Relaxed structures: Pm-3n V3Ge(100) on Pm-3n V3Si(100)

1 cell of V3Ge(100) on 1 of V3Si(100), with [010] along [010]; the film is strained by −1.2% and −1.2% in the plane and +1.1% along its normal. The learned potential PET-MAD placed the film on the substrate, for up to three pairs of terminations. DFT then relaxed up to 6 Å on each side of the interface, with the rest of the substrate held and the rest of the film rigid, and the same atoms of each slab alone.

The interface (5 Ge, 5 Si and 30 V atoms), relaxed in r2SCAN+rVV10:
40
Lattice="4.6735 0 0 0 4.6735 0 0 0 35.84" pbc="T T F"
V 4.671 2.335 6.846
Si 4.673 0.001 7.937
V 2.336 1.22 7.989
V 2.337 3.453 7.978
V 0.002 2.338 8.983
V 1.18 0.002 10.255
V 3.498 0.002 10.255
Si 2.338 2.34 10.283
V 0.002 2.337 11.42
Si 0.002 0.001 12.581
V 2.339 1.16 12.575
V 2.339 3.516 12.574
V 0.002 2.338 13.722
V 1.175 0.002 14.917
V 3.502 0.002 14.917
Si 2.338 2.339 14.9
V 0.002 2.34 16.067
Si 0.001 0.003 17.241
V 2.338 1.152 17.212
V 2.338 3.527 17.211
V 0.001 2.339 18.402
V 1.149 0.004 19.573
V 3.526 0.004 19.573
Ge 2.338 2.341 19.599
V 0.001 2.342 20.778
Ge 0.001 0.005 21.966
V 2.337 1.184 21.98
V 2.337 3.499 21.981
V 0.001 2.341 23.169
V 1.158 0.004 24.358
V 3.516 0.006 24.356
Ge 2.338 2.342 24.357
V 0.001 2.344 25.563
Ge 0 0.007 26.664
V 2.337 1.18 26.726
V 2.336 3.506 26.729
V 0.003 2.344 28.016
V 1.024 0.006 29.012
V 3.651 0.005 29.01
Ge 2.339 2.342 29.08

The strained slab of Pm-3n V3Ge(100) alone (5 Ge and 15 V atoms), relaxed in r2SCAN+rVV10:
20
Lattice="4.6735 0 0 0 4.6735 0 0 0 24" pbc="T T F"
V 0.001 2.343 6.706
Ge 2.338 2.343 7.75
V 1.124 0.006 7.875
V 3.552 0.006 7.874
V 0.001 2.343 8.888
Ge 0.002 0.006 10.217
V 2.338 1.192 10.168
V 2.338 3.494 10.169
V 0.001 2.343 11.381
V 1.159 0.005 12.557
V 3.517 0.007 12.556
Ge 2.338 2.344 12.557
V 0.002 2.345 13.763
Ge 0 0.008 14.864
V 2.338 1.181 14.926
V 2.337 3.507 14.929
V 0.004 2.345 16.216
V 1.025 0.007 17.212
V 3.651 0.006 17.209
Ge 2.34 2.344 17.28

The interface (5 Ge, 5 Si and 30 V atoms), relaxed in r2SCAN+rVV10:
40
Lattice="4.6735 0 0 0 4.6735 0 0 0 35.84" pbc="T T F"
Si 2.333 2.335 6.864
V 1.043 4.669 6.883
V 3.626 4.669 6.885
V 4.672 2.336 7.846
V 2.332 1.154 9.134
V 2.335 3.516 9.131
Si 4.671 4.672 9.162
V 0.001 2.336 10.258
V 1.168 0 11.436
V 3.505 0 11.436
Si 2.337 2.337 11.436
V 4.673 2.337 12.598
Si 0 0 13.765
V 2.337 1.161 13.775
V 2.337 3.512 13.774
V 4.673 2.337 14.926
V 1.183 0 16.076
V 3.488 0 16.075
Si 2.336 2.337 16.102
V 4.672 2.337 17.265
V 2.334 1.185 18.435
V 2.334 3.489 18.435
Ge 4.671 0 18.457
V 4.671 2.337 19.635
V 1.152 0.001 20.834
V 3.516 0.001 20.833
Ge 2.334 2.337 20.823
V 4.671 2.337 22.04
Ge 4.67 0.001 23.219
V 2.333 1.175 23.208
V 2.333 3.499 23.208
V 4.67 2.338 24.398
Ge 2.333 2.336 25.543
V 1.155 4.673 25.606
V 3.512 4.672 25.604
V 4.67 2.337 26.888
V 2.332 1.243 27.903
V 2.333 3.432 27.902
Ge 4.67 4.671 28.073
V 4.67 2.333 29.061

The strained slab of Pm-3n V3Ge(100) alone (5 Ge and 15 V atoms), relaxed in r2SCAN+rVV10:
20
Lattice="4.6735 0 0 0 4.6735 0 0 0 24" pbc="T T F"
Ge 4.669 0 6.655
V 2.332 1.259 6.803
V 2.333 3.415 6.803
V 4.669 2.337 7.727
V 1.152 0 9.048
V 3.513 0 9.049
Ge 2.333 2.337 9.122
V 4.669 2.337 10.246
Ge 4.67 0 11.43
V 2.333 1.173 11.431
V 2.333 3.501 11.431
V 4.669 2.337 12.615
Ge 2.332 2.336 13.76
V 1.154 4.672 13.824
V 3.511 4.672 13.822
V 4.67 2.337 15.105
V 2.331 1.242 16.12
V 2.333 3.432 16.119
Ge 4.669 4.671 16.29
V 4.669 2.332 17.279

The interface (5 Ge, 5 Si and 30 V atoms), relaxed in r2SCAN+rVV10:
40
Lattice="4.6735 0 0 0 4.6735 0 0 0 35.84" pbc="T T F"
V 4.671 2.335 6.542
Si 4.673 0.001 7.633
V 2.336 1.22 7.684
V 2.337 3.453 7.674
V 0.002 2.338 8.679
V 1.18 0.002 9.951
V 3.498 0.002 9.951
Si 2.338 2.34 9.979
V 0.002 2.337 11.116
Si 0.015 0.001 12.271
V 2.354 1.16 12.286
V 2.354 3.515 12.285
V 0.023 2.338 13.472
V 1.185 0.001 14.577
V 3.521 0.001 14.583
Si 2.357 2.338 14.624
V 0.017 2.338 15.931
Si 0.014 0.002 16.72
V 2.35 1.147 16.935
V 2.35 3.528 16.936
V 0.023 1.153 18.905
V 0.023 3.526 18.905
Ge 2.36 2.339 19.15
V 2.352 0.002 19.977
Ge 0.017 0.003 21.291
V 1.191 2.339 21.357
V 3.515 2.34 21.357
V 2.354 0.003 22.47
V 0.015 1.167 23.678
Ge 2.352 2.34 23.713
V 0.015 3.512 23.678
V 2.355 0.003 24.875
Ge 0.018 0.002 26.02
V 1.197 2.338 26.081
V 3.513 2.338 26.084
V 2.356 0.002 27.365
V 0.019 1.097 28.379
V 0.017 3.582 28.38
Ge 2.355 2.337 28.55
V 2.355 4.672 29.538
